Relaxed structures: amorphous Ni54La26Au10W10

A learned potential made each cell by melting and quenching, and DFT then relaxed it at 0 K.

A cell of the glass, with its volume free (10 Au, 26 La, 54 Ni and 10 W atoms), relaxed in r2SCAN:
100
Lattice="12.2053 0 0 0 12.2053 0 0 0 12.2053" pbc="T T T"
Ni 9.671 4.109 0.01
La 1.295 5.795 0.029
La 7.453 2.212 0.127
W 0.087 9.229 0.77
Ni 2.443 8.15 1.014
Ni 2.148 10.699 1.204
Ni 8.823 12.154 1.194
Ni 3.946 0.183 1.261
W 11.602 3.091 1.285
W 1.534 0.992 1.383
Ni 11.017 5.547 1.435
Ni 1.838 3.573 1.545
La 4.594 6.421 1.684
Ni 10.194 7.943 1.673
Ni 10.374 10.455 1.73
Ni 11.113 0.715 1.863
Ni 9.287 2.261 1.996
La 8.239 5.663 1.955
Ni 0.367 7.249 2.362
Au 5.564 3.655 2.533
La 7.331 9.426 2.604
Ni 4.211 10.387 2.711
Ni 3.4 2.111 2.754
Ni 0.268 11.199 2.779
La 5.939 0.532 3.074
Ni 2.471 6.554 3.111
W 1.899 9.202 3.151
Ni 10.298 3.929 3.331
W 0.449 4.89 3.262
W 0.345 2.247 3.518
W 11.284 9.025 3.525
W 2.47 12.031 3.496
Ni 10.712 6.534 3.683
Ni 2.694 4.132 3.765
Ni 6.889 6.789 4.043
La 9.686 12.123 3.964
Au 4.681 8.232 4.12
Ni 8.988 8.216 4.229
Ni 4.837 2.51 4.823
Ni 2.413 2.061 4.928
La 7.87 3.156 4.865
Ni 8.831 5.754 4.95
Ni 5.622 10.815 5.031
W 3.161 10.197 5.175
Ni 10.639 2.369 5.317
Ni 11.174 4.837 5.283
La 4.653 5.373 5.258
Ni 0.559 9.9 5.291
Ni 8.08 10.566 5.353
La 1.268 7.161 5.512
Ni 3.924 0.376 5.561
Ni 10.321 9.759 5.601
Ni 6.299 0.843 5.969
La 0.3 0.174 6.112
Ni 8.726 0.74 6.364
La 6.859 8.412 6.418
La 0.876 3.716 6.684
La 10.121 7.169 6.765
Au 3.867 8.036 7.037
Au 7.092 5.224 7.183
Ni 2.504 1.449 7.262
Au 9.743 4.037 7.344
Ni 1.953 9.713 7.267
Ni 7.012 11.207 7.377
Ni 11.842 9.278 7.505
Ni 10.719 1.561 7.644
La 4.532 2.949 7.801
Ni 2.906 5.641 7.77
La 4.363 11.476 7.983
La 9.629 10.851 8.221
La 7.877 1.635 8.694
Ni 5.532 9.286 8.842
Ni 0.65 1.818 8.864
La 1.028 7.464 9.212
Ni 10.122 8.196 9.204
Ni 7.708 8.622 9.307
Ni 3.17 9.103 9.332
La 1.032 11.346 9.308
La 4.83 6.572 9.504
Au 2.071 4.09 9.648
Ni 2.829 1.502 9.673
Ni 6.949 10.991 9.813
Ni 10.991 0.707 9.929
La 8.45 5.827 9.876
La 11.144 3.589 10.088
Au 5.161 0.678 10.562
Ni 11.671 9.386 10.568
Ni 8.787 0.119 10.767
Ni 1.885 9.51 11.287
Ni 2.459 0.009 11.494
Ni 0.929 2.13 11.481
Au 10.796 6.913 11.471
La 9.063 9.672 11.543
Au 6.168 4.853 11.717
La 4.641 10.001 11.801
Au 6.779 7.678 11.915
Ni 10.326 1.511 12.006
La 3.819 2.875 12.023
W 12.039 11.683 12.189
Ni 6.846 11.759 12.186

A cell of the glass, with its volume free (10 Au, 26 La, 54 Ni and 10 W atoms), relaxed in r2SCAN:
100
Lattice="12.229 0 0 0 12.229 0 0 0 12.229" pbc="T T T"
Au 4.479 1.117 0.077
W 1.494 6.289 0.053
Ni 9.731 7.117 0.188
La 11.46 9.792 0.349
La 10.344 4.429 0.439
Ni 3.563 4.45 0.616
Ni 0.065 2.091 0.813
La 3.601 9.639 1.011
Ni 7.669 5.822 1.317
Ni 6.8 9.896 1.316
Ni 11.786 6.983 1.354
Ni 8.989 11.196 1.422
Ni 3.532 6.637 1.566
W 2.385 2.549 1.738
Ni 11.194 0.072 1.784
Ni 7.528 3.381 1.759
Ni 5.795 7.62 1.828
Ni 0.868 4.759 1.974
La 6.674 0.427 2.078
Ni 9.155 1.526 2.132
Ni 4.866 2.78 2.107
W 5.549 5.092 2.215
Ni 3.553 0.324 2.342
La 8.637 8.225 2.313
Ni 1.165 0.499 2.619
Au 0.056 10.292 3.185
W 2.955 4.511 3.284
La 1.703 7.557 3.259
La 10.385 5.772 3.403
La 11.438 2.367 3.642
Ni 4.517 6.788 3.768
Ni 6.989 6.335 3.854
Au 2.856 10.612 3.927
La 5.742 9.434 4.08
La 9.438 11.169 4.104
La 7.682 3.431 4.317
Ni 1.83 2.405 4.392
Ni 4.961 4.52 4.624
Ni 0.899 4.941 4.564
La 4.244 1.33 4.719
Ni 8.549 1.026 5.286
Au 8.463 8.26 5.351
Ni 6.507 12.178 5.427
Ni 2.906 6.215 5.492
Ni 3.607 8.457 5.51
La 0.685 11.983 5.647
Ni 11.025 4.591 5.743
La 11.845 8.313 5.805
W 2.845 3.902 6.208
Ni 10.24 2.417 6.26
Ni 0.471 3.05 6.388
La 5.697 6.42 6.549
Au 4.445 10.952 6.542
Ni 2.103 9.817 6.571
Au 5.667 3.165 6.722
Ni 10.199 12.175 6.661
Ni 10.028 9.776 6.944
Ni 2.305 1.662 6.962
W 0.915 5.463 7.029
La 9.339 5.916 7.073
La 7.569 10.711 7.342
Ni 2.059 7.635 7.391
Ni 3.402 5.653 7.991
Ni 2.336 11.652 8.033
La 8.326 2.451 8.062
Ni 11.326 4.015 8.206
La 11.775 1.255 8.478
Ni 3.655 3.183 8.502
Ni 11.724 6.93 8.525
Au 7.442 7.9 8.687
La 4.692 0.774 8.924
Ni 5.571 4.49 8.863
Ni 10.06 8.576 8.981
La 4.186 8.938 9.111
La 0.539 9.736 9.075
W 1.459 3.929 9.169
Ni 2.061 1.428 9.311
Ni 7.736 5.255 9.276
Au 10.029 11.195 9.333
W 1.664 6.566 9.712
Ni 5.585 6.619 9.921
Ni 9.715 4 9.987
Au 7.42 0.321 10.067
W 9.704 6.48 10.103
Ni 11.89 5.193 10.321
W 3.674 5.082 10.395
Ni 11.802 2.803 10.629
Ni 3.121 2.796 10.998
Ni 11.753 7.482 11.072
La 8.178 9.493 11.138
Ni 7.599 6.703 11.341
Au 5.468 10.961 11.309
La 6.514 3.568 11.435
Ni 3.623 7.336 11.441
Ni 1.65 8.753 11.373
La 1.616 0.277 11.752
La 9.772 1.045 11.752
Ni 5.797 8.387 11.774
Ni 1.265 3.898 11.898
Ni 5.419 6.014 12.223

A cell of the glass, with its volume free (10 Au, 26 La, 54 Ni and 10 W atoms), relaxed in r2SCAN:
100
Lattice="12.2034 0 0 0 12.2034 0 0 0 12.2034" pbc="T T T"
Au 4.353 1.32 0.069
La 0.603 6.226 0.067
Au 6.699 9.332 0.349
Ni 3.494 7.31 0.446
Au 1.509 1.841 0.546
Ni 6.918 1.641 0.634
Ni 8.465 3.549 0.641
Au 5.793 4.173 0.869
La 9.211 11.104 0.984
La 0.93 11.069 1.201
Ni 11.288 1.073 1.272
Au 3.253 5.085 1.634
La 9.155 7.327 1.571
Ni 3.348 9.361 1.6
Ni 10.327 4.577 1.871
Ni 9.019 1.575 2.025
Ni 7.859 5.215 2.247
La 5.3 11.528 2.191
Au 0.775 4.178 2.432
La 5.392 7.128 2.55
Ni 11.071 9.058 2.625
La 3.264 2.131 2.976
La 1.758 7.914 3.03
Ni 6.975 9.537 2.998
Ni 0.64 1.071 3.19
W 10.977 2.569 3.221
La 6.936 2.748 3.322
Ni 10.477 12.134 3.336
Ni 2.673 10.968 3.355
Ni 7.89 12.044 3.635
Ni 4.47 9.47 3.886
W 9.128 9.792 3.934
Ni 9.213 4.219 3.967
Ni 2.556 5.316 4.125
Ni 9.212 1.675 4.55
La 11.497 5.893 4.581
Ni 2.071 0.48 4.938
Ni 5.519 1.19 5.041
Ni 4.065 7.188 5.016
Ni 10.627 8.354 5.019
La 0.277 10.556 4.955
Ni 4.129 11.55 5.092
Ni 6.143 8.371 5.205
La 7.999 6.341 5.254
W 6.582 10.779 5.303
Ni 11.537 1.059 5.368
La 4.76 4.555 5.384
Ni 10.617 3.287 5.641
Ni 1.77 7.03 5.557
W 9.565 11.595 5.625
La 1.176 3.237 5.782
Ni 8.056 3.321 6.04
Ni 7.599 0.733 6.076
Ni 8.374 9.157 6.169
W 3.669 1.256 6.741
Ni 0.256 8.279 6.754
La 3.337 9.634 6.788
Ni 9.65 1.593 7.016
Ni 5.521 6.997 7.024
Ni 10.148 7.224 6.996
Ni 1.192 0.551 7.063
W 6.125 2.384 7.196
Ni 10.455 9.65 7.193
Ni 6.223 9.365 7.445
W 5.69 11.924 7.485
Ni 11.145 11.971 7.526
Ni 6.554 4.762 7.584
La 2.602 6.154 7.874
La 9.803 4.302 8.033
W 8.259 11.008 7.988
Ni 11.785 2.073 8.146
Ni 4.269 3.612 8.11
Ni 0.453 10.242 8.136
Ni 2.115 2.582 8.241
Ni 7.742 1.181 8.47
La 8.029 7.516 8.669
Ni 5.007 5.777 9.046
Ni 4.757 8.223 8.975
La 11.702 7.577 9.278
Ni 2.067 8.889 9.295
W 9.939 0.889 9.444
Au 0.532 4.314 9.372
Au 4.439 1.226 9.451
W 10.443 10.598 9.516
Ni 6.687 9.679 9.766
La 1.372 0.516 9.859
La 7.036 3.359 10.309
Ni 3.128 7.048 10.374
Ni 0.544 10.249 10.514
Ni 8.807 9.305 10.8
La 3.925 10.088 10.834
La 6.959 12.086 10.83
La 3.25 3.891 10.903
Au 9.217 5.632 11.034
La 5.891 6.735 11.315
Ni 11.19 12.116 11.36
La 11.118 3.219 11.73
Ni 9.206 1.419 11.801
Ni 1.733 8.581 11.761
Au 11.182 8.947 12.128

A cell of the glass, with its volume free (10 Au, 26 La, 54 Ni and 10 W atoms), relaxed in r2SCAN:
100
Lattice="12.2076 0 0 0 12.2076 0 0 0 12.2076" pbc="T T T"
Ni 10.686 1.276 0.172
La 1.294 1.453 0.17
Ni 2.855 6.413 0.23
Ni 3.111 8.992 0.174
Au 7.594 9.43 0.171
Ni 3.017 11.325 0.327
W 3.706 4.032 0.417
Ni 0.985 7.957 0.477
La 7.701 6.35 0.742
Ni 6.621 0.396 0.816
W 4.396 1.191 0.776
Ni 11.861 3.749 0.941
Ni 5.303 8.251 0.924
W 6.257 3.202 0.991
La 10.638 8.34 1.099
Ni 8.549 1.747 1.242
Ni 5.033 5.902 1.158
W 0.902 5.78 1.786
Ni 12.011 12.065 1.939
Ni 1.822 3.48 1.985
W 1.564 10.167 1.971
Ni 10.357 5.291 2.108
W 3.228 7.707 2.349
La 5.315 10.476 2.307
La 9.068 11.479 2.324
Ni 2.58 0.278 2.415
W 10.754 2.262 2.496
W 8.432 3.78 2.553
Ni 4.046 2.772 2.677
Ni 3.284 5.26 2.746
Ni 0.808 8.007 2.92
Au 8.081 8.492 2.882
W 5.869 4.67 3.105
W 6.486 1.852 3.2
Ni 5.64 7.116 3.228
Ni 0.818 1.774 3.314
Ni 11.564 10.006 3.338
Ni 12.204 4.115 3.493
Ni 4.568 0.508 3.629
Ni 8.099 5.961 3.698
Ni 2.979 10.527 3.899
Ni 8.861 1.621 3.973
Ni 0.917 11.637 4.032
Ni 11.054 0.398 4.158
Ni 2.436 3.495 4.312
Ni 1.325 6.015 4.271
La 10.716 7.202 4.35
Ni 9.913 4.162 4.389
Ni 4.25 8.725 4.418
Ni 6.921 12.06 4.605
Ni 7.48 3.704 4.831
Ni 5.019 3.33 4.9
Ni 4.884 10.926 5.242
Ni 6.352 5.738 5.408
La 6.835 8.903 5.457
La 2.57 0.902 5.628
La 3.724 6.185 5.578
La 1.238 9.2 5.554
Ni 11.622 5.273 5.742
Ni 5.213 1.161 5.879
La 11.521 2.545 5.927
La 9.901 10.826 6.015
Ni 1.499 4.387 6.219
Ni 0.032 11.997 6.389
La 7.757 1.697 6.536
Ni 3.497 3.244 6.676
La 8.774 5.634 6.709
Ni 1.084 6.662 6.824
Ni 6.361 11.509 7.016
Au 11.107 8.047 7.578
Au 6.129 7.179 7.675
La 4.105 10.075 7.659
Ni 2.613 5.211 8.101
La 5.499 4.169 8.205
Ni 6.602 9.582 8.446
Au 4.895 1.117 8.453
Au 1.525 11.707 8.495
Au 9.391 3.3 8.624
Au 8.288 11.542 8.644
La 11.831 5.254 8.913
La 11 0.776 9.231
La 2.216 2.643 9.168
La 8.893 8.663 9.602
Au 7.85 5.63 9.769
La 1.797 7.614 9.796
Ni 3.447 4.973 10.341
Ni 2.824 10.26 10.291
Ni 3.438 0.389 10.513
Ni 11.448 7.731 10.49
La 7.259 1.65 10.59
La 5.128 7.212 10.553
Ni 4.537 2.526 10.848
Ni 11.933 3.127 10.762
La 5.426 10.844 10.823
Ni 5.813 4.598 11.207
La 0.219 10.451 11.176
Au 9.277 11.476 11.411
La 9.547 3.92 11.682
Ni 1.446 4.568 11.747
Ni 11.591 5.978 12.07

A cell of the glass, with its volume free (10 Au, 26 La, 54 Ni and 10 W atoms), relaxed in r2SCAN:
100
Lattice="12.1988 0 0 0 12.1988 0 0 0 12.1988" pbc="T T T"
Ni 9.127 0.17 0.15
Ni 6.413 4.681 0.334
Au 7.513 2.313 0.411
Ni 8.872 4.816 0.425
W 2.167 5.284 0.645
Ni 10.166 7.065 0.62
W 11.442 5.037 0.778
Ni 0.541 7.171 0.919
Ni 5.855 8.583 0.91
La 2.925 9.014 1.034
Ni 1.041 3.228 1.243
W 4.873 6.306 1.27
La 6.478 11.607 1.264
La 11.057 9.892 1.422
La 4.242 2.759 1.696
Ni 0.98 11.619 1.795
Au 3.478 11.835 2.307
Ni 2.664 6.816 2.515
La 8.02 7.943 2.466
La 9.876 2.106 2.562
Ni 9.79 5.433 2.587
Ni 11.713 3.963 2.975
Ni 5.036 9.749 2.962
Ni 1.906 4.395 3.162
La 7.173 4.57 3.228
Ni 4.176 4.957 3.353
Au 6.723 1.536 3.503
Ni 11.459 11.933 3.532
W 4.986 7.356 3.633
La 0.113 6.632 3.676
La 1.268 1.674 3.904
Ni 3.057 8.814 4.345
La 8.48 11.364 4.286
Au 10.433 8.99 4.418
Ni 4.533 2.683 4.479
La 1.087 10.207 4.47
Ni 10.114 4.421 4.724
Ni 9.191 6.597 4.712
Ni 2.845 6.392 4.881
Ni 6.321 9.305 4.951
Ni 0.388 4.055 5.147
La 4.564 11.525 5.225
Ni 10.284 0.763 5.269
Ni 8.673 2.522 5.268
W 2.857 4.036 5.559
W 6.956 7.048 5.569
W 5.166 5.29 5.726
Ni 8.078 4.813 6.11
Ni 4.431 7.932 6.067
Ni 8.478 8.897 6.117
Ni 1.837 7.902 6.465
Ni 3.425 1.872 6.607
La 6.25 2.125 6.592
Ni 1.104 5.597 6.717
Ni 2.994 9.886 6.758
Au 7.198 11.119 6.941
La 10.954 2.936 7.013
La 11.008 6.998 6.969
La 10.556 10.895 7.186
Ni 8.932 1.031 7.333
Ni 1.615 3.409 7.537
W 3.383 6.161 7.456
La 1.523 0.229 7.73
Ni 8.022 7.085 7.733
Ni 0.62 9.457 7.748
Ni 4.128 3.911 7.915
W 6.473 5.178 7.987
La 5.752 8.708 8.18
Ni 7.891 2.957 8.356
Au 4.527 11.893 8.43
Au 9.328 5.097 8.577
Ni 1.295 6.837 8.738
Au 8.797 9.199 8.921
Ni 12.08 4.777 8.977
Ni 10.755 0.658 9.069
Ni 3.06 2.055 9.057
Ni 0.666 2.264 9.501
Ni 4.71 5.828 9.472
La 2.624 9.154 9.466
W 2.254 4.514 9.643
Ni 0.204 11.128 9.661
La 7.717 12.05 9.863
La 5.408 2.737 10.229
Ni 7.544 4.299 10.406
La 11.353 8.314 10.435
La 9.866 2.762 10.563
Ni 10.179 11.046 10.59
Ni 10.435 5.473 10.797
Ni 2.763 6.68 10.772
La 7.63 6.915 10.944
Ni 0.564 6.049 10.96
Au 5.357 10.046 11.038
Ni 0.287 3.741 11.245
La 3.11 0.117 11.322
Ni 4.878 7.434 11.251
Ni 2.515 2.904 11.459
Ni 4.197 4.899 11.569
Ni 0.978 10.448 11.758
La 12.078 0.839 12.042
Au 8.459 9.679 12.024

A cell of the glass, with its volume free (10 Au, 26 La, 54 Ni and 10 W atoms), relaxed in r2SCAN:
100
Lattice="12.2324 0 0 0 12.2324 0 0 0 12.2324" pbc="T T T"
Au 10.564 1.349 0.008
Ni 4.652 8.743 0.146
Au 1.901 1.667 0.384
La 4.314 11.947 0.456
La 7.541 1.743 0.823
Ni 3.511 6.448 0.757
Au 11.421 5.059 0.979
La 1.036 7.932 0.953
Ni 8.854 9.61 1.055
Ni 7.847 4.94 1.347
Ni 1.977 10.731 1.449
Au 6.432 10.171 1.564
La 9.579 7.168 1.723
La 1.849 4.399 2.274
Au 11.616 2.254 2.357
La 10.992 11.342 2.387
La 5.341 4.822 2.498
Ni 8.342 11.544 2.569
La 3.775 9.033 2.707
Ni 4.745 2.245 2.908
La 1.959 0.918 3.446
Ni 9.084 1.455 3.356
Ni 7.409 6.124 3.535
Ni 2.684 6.624 3.546
Ni 7.075 2.669 3.572
La 9.569 4.318 3.582
Ni 1.083 10.598 3.599
Ni 11.959 5.698 3.753
La 7.826 9.004 4.121
La 6.026 0.002 4.238
La 0.176 8.232 4.225
Au 5.162 7.094 4.517
Ni 0.459 3.318 4.6
Ni 9.449 11.892 4.768
Au 3.166 3.191 4.972
W 10.838 1.772 5.102
Ni 7.287 4.366 5.279
Ni 5.113 9.469 5.343
Ni 12.032 11.788 5.38
Ni 5.649 2.573 5.455
Ni 10.277 6.827 5.55
Ni 2.856 7.951 5.548
W 8.237 1.855 5.801
Ni 7.402 6.821 5.847
Au 10.25 9.706 5.837
Ni 11.044 4.429 6.015
La 2.571 10.755 6.032
Ni 3.952 0.985 6.204
La 1.32 5.544 6.294
La 4.977 5.118 6.634
Ni 7.807 11.712 6.575
Ni 7.149 9.422 6.818
Ni 5.293 11.184 6.903
W 8.871 5.15 7.047
W 10.362 0.024 7.177
La 1.041 2.036 7.179
Ni 6.133 1.073 7.368
W 8.972 7.868 7.424
W 9.857 2.733 7.545
Ni 7.035 3.251 7.507
Ni 4.544 2.784 7.849
La 0.225 8.592 7.767
Ni 10.966 6.366 7.88
La 4.894 8.489 7.876
Ni 0.575 11.787 7.879
Ni 9.039 10.324 8.137
Ni 6.9 6.465 8.359
W 8.214 0.964 8.659
Au 2.678 4.187 8.909
W 6.758 10.983 8.872
La 3.823 0.569 9.078
Au 2.381 10.115 9.103
Ni 11.162 10.76 9.13
Ni 5.448 4.587 9.34
Ni 10.43 4.581 9.274
Ni 0.618 5.798 9.285
Ni 7.629 8.692 9.319
Ni 10.785 0.956 9.431
W 7.908 4.403 9.429
Ni 9.006 6.568 9.508
Ni 10.325 8.608 9.508
Ni 6.377 2.319 9.706
La 3.202 6.985 10.299
Ni 4.705 10.24 10.322
Ni 9.135 2.547 10.377
Ni 0.554 8.445 10.51
Ni 6.201 0.201 10.72
La 0.01 3.305 10.705
W 11.121 6.634 10.774
La 9.126 11.092 11.066
La 0.564 11.462 11.211
Ni 6.739 9.826 11.272
Ni 8.868 8.053 11.374
Ni 9.308 4.979 11.49
La 4.182 3.544 11.563
Ni 7.029 3.856 11.623
La 6.573 6.783 11.639
Ni 2.637 9.671 11.586
Ni 1.247 5.756 11.656
Ni 10.949 8.979 12.049
